Relaxed surfaces of Pd3InGa2 (P6/mmm)

Miller indices refer to the conventional cell with roughly a = 5.5 Å, c = 4.1 Å. A slab's termination, or an adsorbate's site, needn't be the most stable one. Unless it was free, the lattice is the bulk crystal's, which may come from another functional.

A (0001) slab (8 Ga, 4 In and 12 Pd atoms), relaxed in r2SCAN:
24
Lattice="5.5579 0 0 -2.779 4.8133 0 0 0 30.5329" pbc="T T F"
Ga 2.779 1.604 7.309
In 0 0 9.011
Pd -1.377 2.414 9.239
Pd 1.377 2.414 9.239
Pd 0 4.799 9.239
Ga 2.779 1.604 11.207
Ga 0 3.209 11.232
Pd 2.779 0.002 13.227
Pd 1.391 2.406 13.227
Pd 4.167 2.406 13.227
In 0 0 13.25
Ga 2.779 1.604 15.269
Ga 0 3.209 15.264
In 0 0 17.283
Pd -1.388 2.408 17.306
Pd 1.388 2.408 17.306
Pd 0 4.812 17.306
Ga 2.779 1.604 19.301
Ga 0 3.209 19.326
Pd 2.779 0.014 21.294
Pd 1.402 2.399 21.294
Pd 4.156 2.399 21.294
In 0 0 21.522
Ga 0 3.209 23.223

A (0001) slab (8 Ga, 4 In and 12 Pd atoms), relaxed in r2SCAN with the first 12 atoms held:
24
Lattice="5.5579 0 0 -2.779 4.8133 0 0 0 28.5088" pbc="T T F"
In 0 0 11.218
Pd 2.779 0 11.218
Pd -1.389 2.407 11.218
Pd 1.389 2.407 11.218
Ga 2.779 1.604 13.242
Ga 0 3.209 13.242
In 0 0 15.266
Pd 2.779 0 15.266
Pd -1.389 2.407 15.266
Pd 1.389 2.407 15.266
Ga 2.779 1.604 17.291
Ga 0 3.209 17.291
In 0 0 6.984
Pd 2.779 0 7.289
Pd -1.389 2.407 7.289
Pd 1.389 2.407 7.289
Ga 2.779 1.604 9.188
Ga 0 3.209 9.188
Pd 2.779 0 19.31
Pd -1.389 2.407 19.31
Pd 1.389 2.407 19.31
In 0 0 19.416
Ga 2.779 1.604 21.347
Ga 0 3.209 21.347

A (10-10) slab (6 Ga, 3 In and 9 Pd atoms), relaxed in r2SCAN with the first 6 atoms held:
18
Lattice="4.0482 0 0 0 5.5579 0 0 0 27.1754" pbc="T T F"
Ga 2.024 2.779 11.983
Pd 0 1.389 12.786
Pd 0 4.168 12.786
Ga 2.024 0 13.588
Pd 0 0 15.192
In 0 2.779 15.192
Ga 2.024 0 7.499
Pd 0 1.37 7.985
Pd 0 4.188 7.985
Ga 2.024 2.779 8.672
In 0 0 10.39
Pd 0 2.779 10.372
Ga 2.024 0 16.78
Pd 0 1.389 17.608
Pd 0 4.169 17.608
Ga 2.024 2.779 18.474
Pd 0 2.779 19.985
In 0 0 20.065

A (20-21) slab (10 Ga, 5 In and 15 Pd atoms), relaxed in r2SCAN:
30
Lattice="5.5579 0 0 2.779 9.4192 0 0 0 23.3043" pbc="T T F"
Ga 5.558 8.542 7.242
Pd 1.37 1.273 7.617
Pd 4.188 1.273 7.617
In 2.779 6.112 7.551
Pd 5.558 6.157 7.616
Ga 5.558 3.355 7.842
Ga 2.779 2.549 9.245
Pd 1.387 4.673 9.526
Pd 4.171 4.673 9.526
In 2.779 9.355 9.541
Pd 2.779 0.007 9.617
Ga 5.558 6.786 10.059
Ga 2.779 6.04 11.254
Pd 2.779 3.48 11.652
In 5.558 3.48 11.652
Pd 4.168 8.189 11.652
Pd 6.947 8.189 11.652
Ga 2.779 0.919 12.051
Ga 5.558 0.174 13.246
Pd 2.779 6.953 13.687
Pd 1.387 2.286 13.779
Pd 4.171 2.286 13.779
In 5.558 7.024 13.764
Ga 2.779 4.411 14.059
Ga 5.558 3.605 15.462
Pd 5.558 0.803 15.688
Pd 4.188 5.687 15.688
Pd 6.928 5.687 15.688
In 2.779 0.847 15.754
Ga 2.779 7.836 16.062

A (10-11) slab (20 Ga, 10 In and 30 Pd atoms), relaxed in r2SCAN:
60
Lattice="5.5579 0 0 0 12.5787 0 0 0 29.8307" pbc="T T F"
Pd 1.375 1.987 7.385
Pd 4.183 1.987 7.385
Ga 0 3.854 8.168
Ga 2.779 9.499 8.566
In 0 12.555 8.566
Pd 2.779 0.018 8.729
Pd 0 6.387 8.823
In 2.779 6.442 8.759
Ga 0 8.78 9.249
Ga 2.779 2.49 9.304
Pd 1.365 10.759 10.217
Pd 4.193 10.759 10.217
Pd 1.399 4.465 10.251
Pd 4.159 4.465 10.251
Ga 2.779 0.047 11.29
Ga 0 6.362 11.33
In 0 2.6 11.788
Pd 2.779 2.613 11.816
Pd 0 8.93 11.855
In 2.779 8.931 11.86
Ga 0 11.437 12.324
Ga 2.779 5.13 12.353
Pd 1.392 0.756 13.351
Pd 4.166 0.756 13.351
Pd 1.39 7.057 13.37
Pd 4.168 7.057 13.37
Ga 2.779 2.674 14.396
Ga 0 8.961 14.431
In 0 5.211 14.915
Pd 2.779 5.211 14.915
Pd 0 11.501 14.915
In 2.779 11.501 14.915
Ga 0 1.461 15.4
Ga 2.779 7.748 15.435
Pd 1.39 3.366 16.461
Pd 4.168 3.366 16.461
Pd 1.392 9.667 16.48
Pd 4.166 9.667 16.48
Ga 2.779 5.293 17.477
Ga 0 11.565 17.507
Pd 0 1.493 17.975
In 2.779 1.492 17.97
In 0 7.822 18.043
Pd 2.779 7.81 18.014
Ga 0 4.061 18.501
Ga 2.779 10.376 18.541
Pd 1.399 5.958 19.58
Pd 4.159 5.958 19.58
Pd 1.365 12.243 19.614
Pd 4.193 12.243 19.614
Ga 2.779 7.933 20.527
Ga 0 1.643 20.581
Pd 0 4.036 21.008
In 2.779 3.981 21.071
Pd 2.779 10.405 21.102
Ga 2.779 0.924 21.265
In 0 10.446 21.265
Ga 0 6.569 21.662
Pd 1.375 8.436 22.446
Pd 4.183 8.436 22.446

A (0001) slab (6 Ga, 3 In and 9 Pd atoms), relaxed in RPBE:
18
Lattice="5.6756 0 0 -2.8378 4.9153 0 0 0 26.7267" pbc="T T F"
Ga 2.838 1.638 7.296
In 0 0 9.062
Pd -1.403 2.467 9.285
Pd 1.403 2.467 9.285
Pd 0 4.897 9.285
Ga 2.838 1.638 11.277
Ga 0 3.277 11.311
In 0 0 13.363
Pd 2.838 0 13.363
Pd -1.419 2.458 13.363
Pd 1.419 2.458 13.363
Ga 2.838 1.638 15.415
Ga 0 3.277 15.449
Pd 2.838 0.018 17.442
Pd 1.435 2.449 17.442
Pd 4.241 2.449 17.442
In 0 0 17.664
Ga 0 3.277 19.431

A (0001) slab with H added as an adsorbate (18 Ga, 1 H, 9 In and 27 Pd atoms), relaxed in RPBE with the first 33 atoms held:
55
Lattice="0 9.8305 0 -8.5135 4.9153 0 0 0 26.7267" pbc="T T F"
Ga -2.838 1.638 6.046
Ga -5.676 6.554 6.046
Ga 0 6.554 6.046
In 0 0 7.812
In -2.838 4.915 7.812
In -5.676 9.831 7.812
Pd -4.272 2.467 8.035
Pd -1.403 2.467 8.035
Pd -5.676 4.897 8.035
Pd 0 4.897 8.035
Pd -7.11 7.382 8.035
Pd -4.241 7.382 8.035
Pd -1.435 7.382 8.035
Pd -2.838 9.812 8.035
Pd -7.079 12.297 8.035
Ga -2.838 1.638 10.027
Ga -5.676 6.554 10.027
Ga 0 6.554 10.027
Ga -5.676 3.277 10.061
Ga 0 3.277 10.061
Ga -2.838 8.192 10.061
In 0 0 12.113
Pd -4.257 2.458 12.113
Pd -1.419 2.458 12.113
Pd -5.676 4.915 12.113
In -2.838 4.915 12.113
Pd 0 4.915 12.113
Pd -7.095 7.373 12.113
Pd -4.257 7.373 12.113
Pd -1.419 7.373 12.113
In -5.676 9.831 12.113
Pd -2.838 9.831 12.113
Pd -7.095 12.288 12.113
Ga -5.676 6.551 14.145
Ga 0.001 6.551 14.145
Ga -0.03 3.258 14.196
Ga -2.838 8.224 14.195
Ga -2.838 11.467 14.161
Ga -5.646 13.089 14.196
Pd -5.652 4.926 16.172
Pd -0.023 4.926 16.172
Pd -7.093 7.341 16.17
Pd -4.28 7.38 16.17
Pd -1.395 7.38 16.17
Pd -7.096 12.256 16.17
Pd -1.431 2.445 16.278
Pd -2.838 9.84 16.277
Pd -4.244 12.276 16.278
In -2.838 4.942 16.375
In -5.703 9.81 16.373
In -8.487 14.725 16.373
H -2.838 11.464 17.195
Ga -2.838 8.062 18.204
Ga -8.408 8.247 18.204
Ga -5.781 13.162 18.204

A (0001) slab with H added as an adsorbate (18 Ga, 1 H, 9 In and 27 Pd atoms), relaxed in RPBE with the first 33 atoms held:
55
Lattice="0 9.8305 0 -8.5135 4.9153 0 0 0 26.7267" pbc="T T F"
Ga -2.838 1.638 6.046
Ga -5.676 6.554 6.046
Ga 0 6.554 6.046
In 0 0 7.812
In -2.838 4.915 7.812
In -5.676 9.831 7.812
Pd -4.272 2.467 8.035
Pd -1.403 2.467 8.035
Pd -5.676 4.897 8.035
Pd 0 4.897 8.035
Pd -7.11 7.382 8.035
Pd -4.241 7.382 8.035
Pd -1.435 7.382 8.035
Pd -2.838 9.812 8.035
Pd -7.079 12.297 8.035
Ga -2.838 1.638 10.027
Ga -5.676 6.554 10.027
Ga 0 6.554 10.027
Ga -5.676 3.277 10.061
Ga 0 3.277 10.061
Ga -2.838 8.192 10.061
In 0 0 12.113
Pd -4.257 2.458 12.113
Pd -1.419 2.458 12.113
Pd -5.676 4.915 12.113
In -2.838 4.915 12.113
Pd 0 4.915 12.113
Pd -7.095 7.373 12.113
Pd -4.257 7.373 12.113
Pd -1.419 7.373 12.113
In -5.676 9.831 12.113
Pd -2.838 9.831 12.113
Pd -7.095 12.288 12.113
Ga -2.806 1.657 14.17
Ga -5.676 3.277 14.195
Ga 0 3.277 14.2
Ga 0 6.517 14.17
Ga -5.708 6.572 14.17
Ga -2.838 8.192 14.195
Pd -1.431 2.451 16.219
Pd -5.673 4.932 16.187
Pd 0 4.929 16.219
Pd -7.082 7.366 16.219
Pd -4.27 7.362 16.187
Pd -1.403 7.366 16.187
Pd -2.84 9.848 16.187
Pd -7.11 12.282 16.187
Pd -4.243 12.278 16.187
In 0 0.008 16.449
In -2.831 4.911 16.449
In -5.683 9.826 16.449
Ga -5.676 3.277 18.188
Ga 0 3.277 18.161
Ga -2.838 8.192 18.188
H 0 3.277 19.749

A (0001) slab with CO added as an adsorbate (1 C, 18 Ga, 9 In, 1 O and 27 Pd atoms), relaxed in RPBE with the first 33 atoms held:
56
Lattice="0 9.8305 0 -8.5135 4.9153 0 0 0 26.7267" pbc="T T F"
Ga -2.838 1.638 6.046
Ga -5.676 6.554 6.046
Ga 0 6.554 6.046
In 0 0 7.812
In -2.838 4.915 7.812
In -5.676 9.831 7.812
Pd -4.272 2.467 8.035
Pd -1.403 2.467 8.035
Pd -5.676 4.897 8.035
Pd 0 4.897 8.035
Pd -7.11 7.382 8.035
Pd -4.241 7.382 8.035
Pd -1.435 7.382 8.035
Pd -2.838 9.812 8.035
Pd -7.079 12.297 8.035
Ga -2.838 1.638 10.027
Ga -5.676 6.554 10.027
Ga 0 6.554 10.027
Ga -5.676 3.277 10.061
Ga 0 3.277 10.061
Ga -2.838 8.192 10.061
In 0 0 12.113
Pd -4.257 2.458 12.113
Pd -1.419 2.458 12.113
Pd -5.676 4.915 12.113
In -2.838 4.915 12.113
Pd 0 4.915 12.113
Pd -7.095 7.373 12.113
Pd -4.257 7.373 12.113
Pd -1.419 7.373 12.113
In -5.676 9.831 12.113
Pd -2.838 9.831 12.113
Pd -7.095 12.288 12.113
Ga -5.678 6.552 14.137
Ga -8.511 11.467 14.137
Ga -2.838 1.639 14.187
Ga -0.061 3.239 14.195
Ga -2.838 8.26 14.195
Ga -5.615 13.07 14.195
Pd -5.622 4.92 16.153
Pd -0.053 4.92 16.153
Pd -7.114 7.319 16.154
Pd -4.29 7.41 16.152
Pd -1.385 7.41 16.152
Pd -7.075 12.234 16.154
In -2.838 4.974 16.315
In -5.732 9.794 16.325
In -8.458 14.709 16.325
Pd -1.438 2.44 16.405
Pd -2.838 9.845 16.422
Pd -4.237 12.27 16.405
C -2.838 1.639 17.813
Ga -2.838 7.843 18.229
Ga -8.225 8.356 18.228
Ga -5.964 13.271 18.228
O -2.838 1.645 19

A (0001) slab with CO added as an adsorbate (1 C, 18 Ga, 9 In, 1 O and 27 Pd atoms), relaxed in RPBE with the first 33 atoms held:
56
Lattice="0 9.8305 0 -8.5135 4.9153 0 0 0 26.7267" pbc="T T F"
Ga -2.838 1.638 6.046
Ga -5.676 6.554 6.046
Ga 0 6.554 6.046
In 0 0 7.812
In -2.838 4.915 7.812
In -5.676 9.831 7.812
Pd -4.272 2.467 8.035
Pd -1.403 2.467 8.035
Pd -5.676 4.897 8.035
Pd 0 4.897 8.035
Pd -7.11 7.382 8.035
Pd -4.241 7.382 8.035
Pd -1.435 7.382 8.035
Pd -2.838 9.812 8.035
Pd -7.079 12.297 8.035
Ga -2.838 1.638 10.027
Ga -5.676 6.554 10.027
Ga 0 6.554 10.027
Ga -5.676 3.277 10.061
Ga 0 3.277 10.061
Ga -2.838 8.192 10.061
In 0 0 12.113
Pd -4.257 2.458 12.113
Pd -1.419 2.458 12.113
Pd -5.676 4.915 12.113
In -2.838 4.915 12.113
Pd 0 4.915 12.113
Pd -7.095 7.373 12.113
Pd -4.257 7.373 12.113
Pd -1.419 7.373 12.113
In -5.676 9.831 12.113
Pd -2.838 9.831 12.113
Pd -7.095 12.288 12.113
Ga -5.657 6.561 14.137
Ga -8.498 11.481 14.137
Ga -2.729 1.701 14.209
Ga -5.654 3.267 14.171
Ga -2.836 8.215 14.171
Ga -0.156 3.186 14.271
Pd -7.059 7.363 16.128
Pd -8.504 9.866 16.128
Pd -4.229 2.471 16.154
Pd -5.634 4.947 16.16
Pd -4.249 7.385 16.171
Pd -1.371 7.393 16.16
Pd -2.813 9.847 16.154
Pd -7.08 12.288 16.171
In -8.466 4.919 16.321
In -2.81 4.954 16.321
In -5.639 9.851 16.294
Pd -1.408 2.464 16.65
Ga -5.721 3.315 18.163
Ga -2.827 8.134 18.163
Ga -7.866 8.566 18.264
C -1.925 2.166 18.512
O -2.301 1.949 19.588
